Relaxed structures from a DFT study of one triplet O2 molecule in organosilicate glass (SiCOH) with one methyl group to three Si (modelled as Si30C10O55H30)

They can include metastable forms, forms that only their symmetry keeps from distorting, and reference structures, such as a clean host or a free molecule. Many lattices were held, and may come from another functional. Learned potentials proposed many of the starting structures, and made any amorphous part.

A cell of the film with one added O2 (10 C, 30 H, 57 O and 30 Si atoms, net moment 2 μB), relaxed in r2SCAN+rVV10:
127
Lattice="12.0529 -0.1665 0.149 -0.1665 11.8521 0.194 0.1479 0.1981 12.4905" pbc="T T T"
O 10.378 0.079 0.244
O 3.818 9.135 0.518
C 8.318 9.489 0.548
H 2.914 3.979 0.571
H 9.395 9.652 0.602
O 4.225 1.195 0.691
Si 2.64 1.562 0.758
Si 8.743 5.393 0.764
H 7.831 10.355 1.003
H 1.286 3.569 1.149
O 5.664 7.34 1.129
H 10.222 7.314 1.145
O 6.649 2.133 1.181
C 2.348 3.313 1.233
H 8.066 8.615 1.153
O 9.309 2.148 1.437
Si 10.107 0.767 1.68
Si 5.452 1.19 1.717
H 2.777 6.376 1.679
Si 4.412 8.208 1.717
O 1.9 0.535 1.81
O 7.966 4.354 1.753
C 9.724 6.566 1.77
Si 7.916 2.769 1.972
O 5.857 11.537 2.137
H 2.67 3.505 2.262
H 10.496 5.994 2.294
C 3.135 7.094 2.423
O 11.482 1.082 2.478
H 9.122 7.085 2.521
O 9.011 11.611 2.709
H 2.277 7.67 2.782
Si 0.73 0.472 2.93
O 4.989 9.154 2.912
O 4.909 1.735 3.157
H 11.731 7.738 3.157
H 3.543 6.529 3.267
Si 5.714 10.499 3.385
O 7.766 2.412 3.528
O 0.117 10.802 3.461
O 11.804 4.096 3.699
O 7.201 10.165 3.949
Si 8.593 10.975 4.131
O 10.761 3.655 4.166
C 11.726 7.914 4.234
O 1.223 1.188 4.288
H 0.659 7.817 4.48
O 4.855 11.261 4.546
Si 4.927 1.019 4.62
Si 11.354 9.662 4.64
O 9.748 9.96 4.591
H 10.99 7.24 4.684
O 8.573 0.351 4.989
Si 7.77 1.766 4.997
O 3.619 1.451 5.42
O 6.234 1.512 5.445
H 6.325 7.774 5.457
Si 2.015 1.492 5.675
H 1.745 3.941 5.656
O 8.493 2.829 5.948
H 6.931 6.185 5.958
H 5.192 6.519 5.989
C 6.181 6.955 6.168
O 11.817 9.976 6.159
C 1.485 3.12 6.33
H 0.399 3.128 6.477
O 1.724 0.34 6.773
H 11.975 6.659 7.041
H 1.954 3.303 7.302
Si 8.932 3.231 7.436
O 9.737 4.631 7.398
H 0.749 5.45 7.647
Si 11.326 10.101 7.688
C 0.052 6.273 7.827
Si 6.333 7.55 7.899
O 3.202 10.308 7.926
O 10.499 11.47 7.897
O 9.887 2.061 8.041
O 10.383 8.85 8.05
O 7.772 8.294 8.1
O 5.172 8.636 8.222
Si 1.919 11.243 8.21
O 8.107 0.085 8.28
O 7.601 3.353 8.341
H 3.656 4.627 8.372
Si 9.646 0.534 8.527
O 0.611 10.298 8.461
Si 10.496 5.473 8.588
H 0.504 6.956 8.554
O 6.209 6.297 8.937
Si 9.166 8.214 8.907
Si 4.467 9.922 8.872
O 5.445 11.213 8.897
H 3.108 6.142 9.107
O 9.536 6.661 9.142
O 2.416 0.279 9.34
C 3.599 5.185 9.313
Si 6.75 11.846 9.594
O 10.684 4.444 9.822
Si 7.179 3.006 9.87
O 6.633 1.487 9.961
H 2.97 4.614 10.004
Si 5.293 5.44 9.975
O 9.856 0.448 10.132
O 6.005 4.012 10.289
O 9.043 9.034 10.296
O 3.963 9.563 10.362
O 0.229 0.33 10.689
H 1.314 8.007 10.651
Si 1.824 0.248 10.848
O 8.496 3.19 10.8
O 7.204 10.906 10.817
Si 10.004 3.723 11.089
O 6.668 8.4 11.244
Si 10.914 0.859 11.278
Si 7.859 9.515 11.321
O 10.982 2.47 11.415
O 5.238 6.226 11.408
H 2.523 7.007 11.485
C 1.941 7.932 11.547
O 2.271 1.523 11.727
Si 3.029 9.412 11.679
O 2.101 10.746 11.795
Si 6.368 7.104 12.164
O 9.932 4.775 12.308
O 7.756 6.292 12.331
H 1.272 7.86 12.412

A cell of the film with one added O2 (10 C, 30 H, 57 O and 30 Si atoms, net moment 2 μB), relaxed in r2SCAN+rVV10:
127
Lattice="12.0529 -0.1665 0.149 -0.1665 11.8521 0.194 0.1479 0.1981 12.4905" pbc="T T T"
O 10.389 0.075 0.247
O 3.809 9.132 0.533
H 2.901 3.965 0.576
C 8.329 9.476 0.552
H 9.407 9.639 0.596
O 4.224 1.175 0.687
Si 2.64 1.547 0.765
Si 8.736 5.382 0.759
H 7.846 10.337 1.019
O 5.661 7.338 1.136
O 6.655 2.1 1.169
H 1.296 3.55 1.213
H 10.248 7.269 1.187
H 8.086 8.597 1.152
C 2.361 3.296 1.256
O 9.315 2.142 1.433
Si 10.114 0.763 1.682
Si 5.454 1.167 1.709
O 7.942 4.337 1.725
H 2.8 6.349 1.674
Si 4.406 8.2 1.727
O 1.9 0.515 1.81
C 9.718 6.529 1.794
Si 7.914 2.754 1.958
O 5.853 11.512 2.13
H 2.722 3.482 2.272
H 10.462 5.936 2.336
C 3.129 7.078 2.421
O 11.485 1.074 2.488
H 9.108 7.057 2.533
O 9.014 11.608 2.708
H 2.255 7.644 2.756
Si 0.73 0.452 2.931
O 4.982 9.142 2.927
O 4.918 1.72 3.149
H 11.696 7.728 3.161
H 3.527 6.526 3.28
Si 5.721 10.485 3.386
O 7.77 2.409 3.518
O 0.11 10.783 3.456
O 7.21 10.145 3.937
Si 8.593 10.968 4.128
C 11.688 7.895 4.24
O 1.232 1.157 4.29
H 0.608 7.762 4.49
Si 4.941 1.018 4.619
Si 11.35 9.651 4.645
O 9.745 9.958 4.598
O 4.887 11.259 4.557
H 10.925 7.243 4.677
O 8.561 0.344 4.983
Si 7.776 1.768 4.989
O 2.583 9.452 5.069
O 3.627 1.442 5.414
O 6.239 1.531 5.445
H 6.271 7.748 5.458
O 3.245 8.516 5.497
H 1.726 3.923 5.617
Si 2.024 1.478 5.672
O 8.519 2.826 5.933
H 6.973 6.202 5.968
H 5.219 6.437 6.021
C 6.183 6.931 6.181
O 11.812 9.975 6.162
C 1.486 3.11 6.31
H 0.403 3.108 6.472
O 1.737 0.334 6.778
H 11.962 6.678 7.035
H 1.968 3.318 7.27
Si 8.928 3.228 7.431
O 9.729 4.63 7.404
H 0.745 5.463 7.62
Si 11.325 10.104 7.69
C 0.048 6.282 7.815
Si 6.334 7.543 7.905
O 3.203 10.3 7.946
O 10.505 11.477 7.9
O 9.875 2.061 8.052
O 7.769 8.295 8.099
O 10.378 8.856 8.055
O 5.167 8.624 8.231
Si 1.921 11.24 8.22
O 8.108 0.069 8.284
O 7.582 3.344 8.317
H 3.658 4.647 8.366
Si 9.644 0.53 8.532
H 0.504 6.958 8.545
O 0.612 10.296 8.463
Si 10.496 5.475 8.585
Si 9.162 8.215 8.908
Si 4.469 9.91 8.887
O 5.449 11.2 8.909
O 6.222 6.295 8.95
H 3.121 6.164 9.107
O 9.535 6.662 9.141
O 2.419 0.278 9.347
C 3.602 5.201 9.31
Si 6.754 11.838 9.6
O 10.699 4.45 9.819
Si 7.175 3.004 9.853
O 6.636 1.483 9.956
H 2.965 4.633 9.995
Si 5.296 5.439 9.979
O 9.852 0.441 10.137
O 6 4.005 10.282
O 9.036 9.03 10.3
O 3.965 9.553 10.378
O 0.227 0.326 10.683
H 1.308 8.008 10.66
O 8.499 3.196 10.772
O 7.207 10.909 10.831
Si 1.822 0.246 10.853
Si 10.006 3.723 11.077
Si 10.914 0.856 11.277
O 6.659 8.406 11.252
Si 7.857 9.513 11.329
O 10.978 2.467 11.408
O 5.241 6.219 11.416
H 2.515 7.005 11.491
C 1.935 7.93 11.556
O 2.262 1.521 11.734
Si 3.025 9.408 11.691
O 2.099 10.744 11.8
Si 6.367 7.106 12.169
O 9.926 4.77 12.299
O 7.761 6.306 12.331
H 1.266 7.856 12.421

A cell of the film with one added O2 (10 C, 30 H, 57 O and 30 Si atoms, net moment 2 μB), relaxed in r2SCAN+rVV10:
127
Lattice="12.0529 -0.1665 0.149 -0.1665 11.8521 0.194 0.1479 0.1981 12.4905" pbc="T T T"
O 10.384 0.073 0.24
O 3.833 9.156 0.518
C 8.327 9.477 0.543
H 2.98 3.959 0.593
H 9.405 9.637 0.586
O 4.231 1.137 0.677
Si 2.656 1.545 0.764
Si 8.725 5.381 0.759
H 7.847 10.338 1.011
O 5.634 7.316 1.129
H 8.082 8.597 1.143
O 6.65 2.085 1.164
H 1.36 3.579 1.213
H 10.228 7.271 1.214
C 2.418 3.298 1.263
O 9.309 2.136 1.431
Si 10.111 0.758 1.677
Si 5.458 1.139 1.703
O 7.932 4.327 1.717
H 2.759 6.374 1.686
Si 4.398 8.207 1.716
O 1.902 0.527 1.813
C 9.693 6.526 1.81
Si 7.906 2.745 1.953
O 5.868 11.491 2.132
H 2.774 3.468 2.284
H 10.432 5.932 2.358
C 3.072 7.139 2.404
O 11.482 1.073 2.48
H 9.072 7.048 2.545
H 2.198 7.746 2.658
O 9.017 11.599 2.707
Si 0.731 0.463 2.93
O 4.993 9.123 2.927
O 4.911 1.687 3.139
H 11.701 7.725 3.167
H 3.408 6.634 3.313
Si 5.729 10.465 3.391
O 7.76 2.404 3.514
O 0.123 10.79 3.458
O 5.459 4.707 3.576
O 7.22 10.135 3.947
Si 8.6 10.965 4.13
C 11.722 7.907 4.243
O 1.223 1.173 4.29
O 4.635 4.385 4.423
H 0.664 7.807 4.467
Si 4.937 0.995 4.614
Si 11.364 9.658 4.647
O 9.759 9.963 4.604
O 4.884 11.235 4.556
H 10.993 7.24 4.713
O 8.564 0.344 4.981
Si 7.77 1.765 4.985
O 3.625 1.418 5.409
O 6.234 1.518 5.436
H 6.357 7.772 5.449
H 1.779 3.938 5.588
Si 2.024 1.49 5.668
O 8.504 2.831 5.926
H 6.876 6.155 5.961
H 5.157 6.582 5.983
C 6.166 6.965 6.164
O 11.833 9.974 6.164
C 1.519 3.138 6.289
H 0.435 3.161 6.448
O 1.72 0.361 6.788
H 11.975 6.672 7.043
H 2.002 3.345 7.249
Si 8.93 3.227 7.423
O 9.73 4.63 7.395
H 0.744 5.452 7.632
Si 11.331 10.105 7.689
C 0.049 6.274 7.822
Si 6.334 7.559 7.893
O 3.2 10.316 7.925
O 10.498 11.471 7.888
O 9.883 2.06 8.033
O 7.774 8.303 8.086
O 10.387 8.853 8.053
O 5.17 8.64 8.225
Si 1.92 11.255 8.216
O 8.107 0.082 8.277
O 7.59 3.339 8.318
H 3.667 4.674 8.325
Si 9.646 0.533 8.521
O 0.612 10.31 8.469
Si 10.492 5.473 8.58
H 0.503 6.946 8.558
O 6.222 6.305 8.932
Si 9.164 8.216 8.9
Si 4.465 9.928 8.871
O 5.446 11.216 8.893
H 3.116 6.172 9.094
O 9.531 6.662 9.131
O 2.425 0.285 9.348
C 3.604 5.209 9.279
Si 6.752 11.845 9.592
O 10.685 4.448 9.816
Si 7.173 3.006 9.851
O 6.634 1.486 9.958
H 2.971 4.622 9.953
Si 5.295 5.446 9.957
O 9.858 0.446 10.126
O 5.995 4.011 10.264
O 9.032 9.027 10.293
O 3.959 9.575 10.361
O 0.232 0.341 10.682
H 1.322 8.019 10.663
O 8.49 3.2 10.781
O 7.203 10.905 10.816
Si 1.825 0.258 10.853
Si 9.998 3.727 11.08
Si 10.912 0.861 11.273
O 6.653 8.405 11.254
Si 7.853 9.512 11.321
O 10.97 2.472 11.41
O 5.234 6.221 11.395
H 2.533 7.019 11.493
C 1.95 7.943 11.558
O 2.264 1.532 11.736
Si 3.035 9.426 11.685
O 2.102 10.756 11.803
Si 6.355 7.101 12.163
O 9.922 4.778 12.299
O 7.748 6.301 12.33
H 1.282 7.868 12.423

A cell of the film with one added O2 (10 C, 30 H, 57 O and 30 Si atoms, net moment 2 μB), relaxed in r2SCAN+rVV10:
127
Lattice="12.0529 -0.1665 0.149 -0.1665 11.8521 0.194 0.1479 0.1981 12.4905" pbc="T T T"
O 10.369 0.075 0.227
O 3.807 9.126 0.52
C 8.32 9.479 0.544
H 2.958 3.959 0.582
H 9.398 9.635 0.6
O 4.23 1.137 0.671
Si 8.721 5.375 0.747
Si 2.656 1.544 0.762
H 7.837 10.34 1.008
O 5.662 7.323 1.093
H 8.065 8.597 1.137
O 6.652 2.075 1.158
H 1.355 3.569 1.239
H 10.22 7.267 1.202
C 2.416 3.295 1.266
O 9.31 2.137 1.433
H 2.774 6.351 1.649
Si 10.11 0.756 1.667
Si 5.458 1.13 1.696
O 7.92 4.324 1.703
Si 4.413 8.179 1.699
O 1.906 0.521 1.808
C 9.685 6.524 1.8
Si 7.902 2.742 1.948
O 5.865 11.479 2.117
H 2.795 3.47 2.278
H 10.424 5.931 2.35
C 3.144 7.053 2.402
O 11.485 1.067 2.465
H 9.063 7.047 2.532
O 9.02 11.592 2.694
H 2.293 7.622 2.787
Si 0.731 0.457 2.921
O 5.005 9.102 2.906
O 4.914 1.674 3.137
H 3.567 6.47 3.227
H 11.729 7.721 3.158
Si 5.731 10.448 3.371
O 0.121 10.785 3.449
O 7.751 2.402 3.509
O 7.222 10.132 3.934
Si 8.605 10.956 4.116
C 11.735 7.901 4.235
O 1.22 1.167 4.283
H 0.672 7.804 4.473
O 4.873 11.205 4.535
Si 4.937 0.962 4.603
Si 11.365 9.65 4.637
O 9.759 9.945 4.587
H 11.002 7.229 4.694
O 8.583 0.337 4.966
Si 7.772 1.748 4.974
O 4.819 4.229 5.2
O 3.627 1.378 5.404
O 6.241 1.467 5.426
H 1.792 3.934 5.531
H 6.525 7.974 5.479
Si 2.027 1.484 5.657
H 5.197 6.853 5.809
O 8.494 2.819 5.919
H 6.877 6.282 5.863
C 6.217 7.124 6.096
O 11.828 9.972 6.155
C 1.549 3.15 6.255
H 0.469 3.179 6.442
O 4.966 4.102 6.409
O 1.7 0.378 6.792
H 11.955 6.67 7.022
H 2.058 3.375 7.197
Si 8.918 3.225 7.412
O 9.713 4.632 7.386
H 0.728 5.453 7.612
Si 11.318 10.106 7.678
C 0.034 6.275 7.802
Si 6.319 7.588 7.87
O 3.185 10.33 7.926
O 10.475 11.468 7.867
O 9.874 2.062 8.027
O 10.378 8.851 8.039
O 7.757 8.315 8.129
O 5.153 8.658 8.222
Si 1.903 11.267 8.216
O 8.088 0.092 8.271
O 7.577 3.335 8.303
H 3.525 4.612 8.43
Si 9.631 0.533 8.509
H 0.491 6.949 8.534
O 0.595 10.321 8.464
Si 10.48 5.475 8.57
O 6.155 6.29 8.846
Si 9.164 8.222 8.908
Si 4.445 9.938 8.876
O 5.427 11.225 8.913
H 3.067 6.176 9.123
O 9.523 6.664 9.13
O 2.415 0.292 9.348
C 3.539 5.212 9.344
Si 6.741 11.854 9.595
Si 7.158 3.015 9.838
O 10.679 4.45 9.805
Si 5.264 5.451 9.923
O 6.623 1.494 9.962
O 9.854 0.439 10.111
H 2.932 4.694 10.094
O 5.976 4.021 10.231
O 9.062 9.044 10.298
O 3.938 9.566 10.363
O 0.227 0.341 10.683
H 1.271 8.037 10.671
O 8.475 3.217 10.768
O 7.211 10.916 10.814
Si 1.82 0.263 10.855
Si 9.989 3.729 11.067
O 6.677 8.408 11.218
Si 10.903 0.859 11.261
Si 7.868 9.523 11.313
O 10.956 2.47 11.393
O 5.247 6.242 11.354
H 2.481 7.023 11.485
C 1.908 7.952 11.559
O 2.261 1.54 11.734
Si 3.012 9.42 11.687
O 2.099 10.764 11.809
Si 6.374 7.105 12.126
O 9.925 4.77 12.296
O 7.76 6.293 12.299
H 1.25 7.881 12.431

A cell of the film with one added O2 (10 C, 30 H, 57 O and 30 Si atoms, net moment 2 μB), relaxed in r2SCAN+rVV10:
127
Lattice="12.0529 -0.1665 0.149 -0.1665 11.8521 0.194 0.1479 0.1981 12.4905" pbc="T T T"
O 10.429 0.095 0.259
O 3.857 9.153 0.532
H 2.937 3.998 0.567
C 8.353 9.511 0.564
H 9.43 9.671 0.619
O 4.271 1.219 0.704
Si 2.684 1.58 0.769
Si 8.787 5.411 0.774
H 7.868 10.379 1.014
H 10.262 7.337 1.134
O 5.701 7.354 1.145
O 6.695 2.156 1.194
C 2.388 3.331 1.242
H 1.323 3.58 1.177
H 8.098 8.64 1.173
O 9.356 2.165 1.445
Si 10.155 0.786 1.692
Si 5.497 1.213 1.73
H 2.814 6.397 1.701
Si 4.452 8.227 1.732
O 1.946 0.553 1.823
O 8.018 4.374 1.771
C 9.776 6.589 1.767
Si 7.964 2.788 1.985
O 5.902 11.559 2.149
H 2.727 3.528 2.264
H 10.557 6.022 2.282
C 3.173 7.117 2.443
O 11.529 1.103 2.492
H 9.181 7.108 2.524
O 9.059 11.632 2.722
H 2.317 7.696 2.8
Si 0.777 0.493 2.943
O 5.033 9.175 2.923
O 4.954 1.757 3.17
H 11.781 7.757 3.167
H 3.582 6.554 3.288
Si 5.758 10.52 3.396
O 7.817 2.427 3.54
O 0.162 10.823 3.477
O 11.884 4.155 3.748
O 7.246 10.185 3.958
O 10.801 3.717 4.114
Si 8.639 10.992 4.142
C 11.772 7.933 4.245
O 1.273 1.211 4.3
H 0.703 7.833 4.495
Si 4.974 1.04 4.633
O 9.792 9.974 4.599
O 4.9 11.282 4.558
H 11.032 7.259 4.691
Si 11.398 9.68 4.652
O 8.619 0.365 5.003
Si 7.819 1.782 5.009
O 3.667 1.472 5.436
O 6.282 1.53 5.457
H 6.37 7.785 5.473
Si 2.063 1.509 5.689
H 1.805 3.96 5.691
O 8.543 2.844 5.959
H 6.975 6.196 5.975
H 5.236 6.53 6.004
C 6.224 6.965 6.184
O 11.856 9.993 6.173
C 1.53 3.133 6.352
H 0.442 3.146 6.482
O 1.771 0.351 6.781
H 12.008 6.674 7.043
H 1.985 3.303 7.333
O 9.77 4.65 7.415
Si 8.969 3.248 7.451
H 0.785 5.467 7.649
Si 11.364 10.121 7.701
C 0.09 6.291 7.831
Si 6.374 7.561 7.915
O 3.241 10.315 7.94
O 10.54 11.492 7.909
O 9.921 2.08 8.064
O 7.811 8.307 8.118
O 10.419 8.872 8.066
O 5.212 8.647 8.237
Si 1.96 11.257 8.222
O 8.146 0.098 8.294
O 7.631 3.366 8.347
H 3.695 4.645 8.385
Si 9.684 0.55 8.543
O 0.65 10.316 8.474
Si 10.536 5.491 8.6
H 0.546 6.975 8.553
Si 9.206 8.232 8.924
Si 4.507 9.933 8.885
O 5.484 11.226 8.908
O 6.25 6.309 8.953
H 3.148 6.157 9.126
O 9.58 6.68 9.16
O 2.46 0.294 9.35
C 3.639 5.2 9.328
Si 6.788 11.859 9.605
O 10.73 4.461 9.832
Si 7.216 3.02 9.878
O 6.672 1.501 9.972
H 3.01 4.626 10.017
Si 5.333 5.453 9.99
O 9.896 0.458 10.148
O 6.044 4.025 10.303
O 9.081 9.05 10.315
O 4.004 9.576 10.377
O 0.273 0.349 10.696
H 1.355 8.017 10.668
O 8.539 3.205 10.802
O 7.239 10.921 10.83
Si 1.868 0.264 10.858
Si 10.046 3.738 11.096
Si 10.957 0.874 11.289
O 6.706 8.414 11.26
Si 7.895 9.531 11.337
O 11.023 2.486 11.423
O 5.277 6.24 11.423
H 2.565 7.021 11.505
C 1.982 7.945 11.564
O 2.317 1.536 11.738
Si 3.069 9.426 11.693
O 2.14 10.76 11.805
Si 6.406 7.118 12.18
O 9.971 4.789 12.315
O 7.794 6.306 12.346
H 1.314 7.875 12.429

A cell of the film with one added O2 (10 C, 30 H, 57 O and 30 Si atoms, net moment 2 μB), relaxed in r2SCAN+rVV10:
127
Lattice="12.0529 -0.1665 0.149 -0.1665 11.8521 0.194 0.1479 0.1981 12.4905" pbc="T T T"
O 10.353 0.035 0.22
O 3.798 9.089 0.517
C 8.311 9.43 0.536
H 2.902 3.923 0.555
H 9.389 9.593 0.587
O 4.209 1.119 0.666
Si 2.63 1.506 0.746
Si 8.715 5.34 0.732
H 7.826 10.29 1.003
O 6.637 2.05 1.146
O 5.648 7.291 1.109
H 8.064 8.549 1.132
C 2.362 3.257 1.237
H 1.298 3.516 1.197
H 10.221 7.228 1.171
O 9.296 2.102 1.419
Si 10.09 0.719 1.659
Si 5.437 1.115 1.69
O 7.915 4.294 1.693
H 2.773 6.316 1.66
Si 4.397 8.154 1.708
O 1.884 0.48 1.793
C 9.692 6.485 1.774
Si 7.89 2.712 1.935
O 5.84 11.464 2.119
H 2.728 3.442 2.252
H 10.436 5.891 2.315
C 3.123 7.033 2.41
O 11.465 1.027 2.46
H 9.079 7.009 2.514
O 8.993 11.563 2.689
H 2.261 7.602 2.77
Si 0.713 0.417 2.911
O 4.979 9.089 2.911
O 4.897 1.671 3.127
H 11.662 7.7 3.123
H 3.534 6.466 3.252
Si 5.703 10.438 3.376
O 0.104 10.745 3.442
O 7.739 2.375 3.496
O 7.192 10.113 3.939
Si 8.579 10.935 4.116
C 11.673 7.861 4.202
O 1.208 1.128 4.271
H 0.601 7.732 4.434
O 4.848 11.208 4.536
Si 4.915 0.969 4.597
Si 11.339 9.612 4.626
O 9.737 9.932 4.591
H 10.923 7.201 4.65
O 8.551 0.317 4.964
Si 7.751 1.734 4.967
O 3.605 1.403 5.393
O 6.217 1.478 5.421
H 6.25 7.737 5.437
O 3.049 8.626 5.434
H 1.708 3.888 5.603
Si 2.002 1.443 5.653
O 8.484 2.799 5.908
H 6.976 6.196 5.927
H 5.219 6.403 5.989
O 11.818 9.913 6.144
C 6.176 6.91 6.151
O 2.71 7.699 6.16
C 1.468 3.074 6.294
H 0.384 3.072 6.457
O 1.717 0.296 6.759
H 11.943 6.636 7.013
H 1.949 3.279 7.256
Si 8.912 3.19 7.405
O 9.712 4.592 7.379
H 0.728 5.424 7.597
Si 11.316 10.057 7.668
C 0.029 6.242 7.793
Si 6.321 7.509 7.881
O 3.19 10.268 7.928
O 10.489 11.43 7.863
O 9.865 2.018 8.007
O 10.367 8.812 8.037
O 7.755 8.262 8.084
O 5.15 8.586 8.206
Si 1.906 11.205 8.202
O 8.095 0.034 8.26
O 7.574 3.301 8.303
H 3.65 4.606 8.332
O 0.597 10.259 8.448
Si 9.634 0.49 8.497
H 0.487 6.919 8.521
Si 10.479 5.434 8.563
O 6.208 6.255 8.918
Si 9.15 8.175 8.89
Si 4.455 9.871 8.869
O 5.439 11.156 8.894
H 3.109 6.12 9.073
O 9.517 6.62 9.121
O 2.4 0.244 9.329
C 3.591 5.158 9.277
Si 6.745 11.799 9.581
Si 7.162 2.962 9.836
O 10.678 4.404 9.795
O 6.621 1.442 9.938
Si 5.283 5.399 9.949
H 2.953 4.588 9.96
O 9.85 0.406 10.101
O 5.99 3.968 10.26
O 9.028 8.987 10.284
O 3.952 9.51 10.358
H 1.297 7.968 10.644
O 0.213 0.28 10.679
Si 1.809 0.207 10.838
O 8.485 3.149 10.759
O 7.205 10.873 10.812
Si 9.991 3.681 11.058
O 6.645 8.37 11.228
Si 10.897 0.815 11.255
Si 7.847 9.473 11.31
O 10.966 2.427 11.389
O 5.225 6.185 11.383
H 2.504 6.966 11.477
C 1.922 7.891 11.541
O 2.248 1.484 11.716
Si 3.015 9.367 11.675
O 2.093 10.706 11.784
Si 6.351 7.066 12.14
O 9.912 4.731 12.277
O 7.745 6.263 12.297
H 1.254 7.818 12.405

A cell of the film with one added O2 (10 C, 30 H, 57 O and 30 Si atoms, net moment 2 μB), relaxed in r2SCAN+rVV10:
127
Lattice="11.9381 -0.1924 -0.2767 -0.1928 12.2302 -0.2485 -0.2786 -0.251 11.684" pbc="T T T"
Si 3.565 7.655 -0.197
C 9.135 9.711 -0.218
O 3.013 9.175 -0.082
O 5.824 3.081 0.007
O 1.291 11.126 -0.008
O 3.379 4.136 0.073
O 0.789 4.547 0.114
O 2.41 6.597 0.181
Si 7.434 10.211 0.243
H 0.052 1.553 0.332
Si 4.261 2.8 0.328
Si 2.21 5.067 0.711
O 10.342 5.068 0.694
H 9.771 9.734 0.67
O 7.748 4.672 0.831
O 4.822 7.403 0.769
O 7.423 11.637 1.05
H 1.505 2.034 1.212
C 0.607 1.415 1.263
O 6.804 9.101 1.252
Si 0.869 11.9 1.347
H 11.723 7.69 1.601
H 9.495 2.183 1.694
Si 9.131 4.625 1.683
O 11.57 10.867 1.723
O 4.159 2.47 1.935
Si 5.785 8.028 1.883
H -0.003 1.798 2.088
H 1.427 8.441 2.251
C 9.466 2.985 2.44
O 6.615 6.827 2.542
O 2.07 11.87 2.472
Si 6.868 -0.124 2.643
O 6.496 1.437 2.555
C 2.213 5.003 2.551
O 5.288 11.283 2.624
C 0.411 8.342 2.651
H 2.071 3.977 2.907
O 8.981 5.737 2.871
Si 11.675 9.769 2.924
H 10.43 3.005 2.96
H 3.165 5.368 2.953
H 1.412 5.623 2.962
O 4.863 8.714 3.028
Si 5.258 2.321 3.102
H 8.695 2.725 3.172
O 5.875 3.754 3.54
H 0.46 7.663 3.51
O 10.161 9.609 3.466
Si 7.773 6.52 3.611
Si 4.855 10.164 3.724
O 7.619 11.855 3.692
Si 2.097 11.419 4.037
O 8.327 7.883 4.251
O 3.385 10.469 4.288
O 0.724 10.617 4.346
O 4.604 1.659 4.426
Si 9.395 8.986 4.732
O 7.125 5.656 4.818
O 5.962 10.206 4.919
Si 6.264 4.313 5.009
Si 7.32 11.095 5.091
H 10.221 5.231 5.156
O 2.427 0.472 5.277
O 10.297 0.984 5.481
O 11.129 1.882 5.519
O 8.58 10.171 5.468
Si 3.734 1.302 5.744
O 10.479 8.347 5.724
O 7.198 3.198 5.777
O 4.883 4.616 5.815
C 10.158 5.523 6.21
O 7.271 -0.079 6.534
O 3.297 2.644 6.538
H 9.101 5.62 6.477
O 0.717 7.105 6.454
Si 11.057 7.085 6.55
O 4.637 0.377 6.722
H 10.578 4.706 6.809
O 2.408 5.087 6.846
Si 3.737 4.161 6.882
H 7.426 9.024 7.284
Si 7.404 3.064 7.388
Si 1.884 6.517 7.414
Si 6.055 0.39 7.502
O 3.177 7.503 7.462
O 6.382 1.918 7.936
O 7.002 4.526 7.949
O 8.885 2.74 7.958
O 10.946 7.487 8.13
O 5.608 6.682 8.285
C 7.635 9.374 8.297
H 2.2 9.683 8.336
H 8.499 10.041 8.252
O 4.401 4.313 8.365
O 5.8 11.641 8.529
Si 4.354 7.678 8.564
O 4.843 9.202 8.569
Si 5.755 5.141 8.763
H 1.196 11.054 8.806
O 1.221 6.417 8.908
H 7.92 8.491 8.88
Si 6.117 10.114 9.021
C 2.032 10.419 9.126
H 2.921 11.049 9.191
H 10.484 0.457 9.441
H 8.739 0.152 9.464
Si 9.164 2.536 9.576
Si -0.024 7.217 9.624
C 9.538 0.766 9.895
H 3.663 1.39 9.916
O 3.766 7.18 9.973
O 10.363 3.515 10.056
O 6.087 5.001 10.335
O 11.102 6.038 10.323
O 7.805 2.957 10.366
O 0.425 8.522 10.46
O 6.172 10.131 10.643
Si 1.555 9.674 10.739
H 9.311 10.123 10.724
H 9.576 0.552 10.969
H 2.384 0.912 11.04
C 3.448 1.146 10.963
Si 10.99 4.613 11.07
H 8.87 8.441 11.064
H 4.02 0.247 11.22
Si 6.731 3.803 11.231
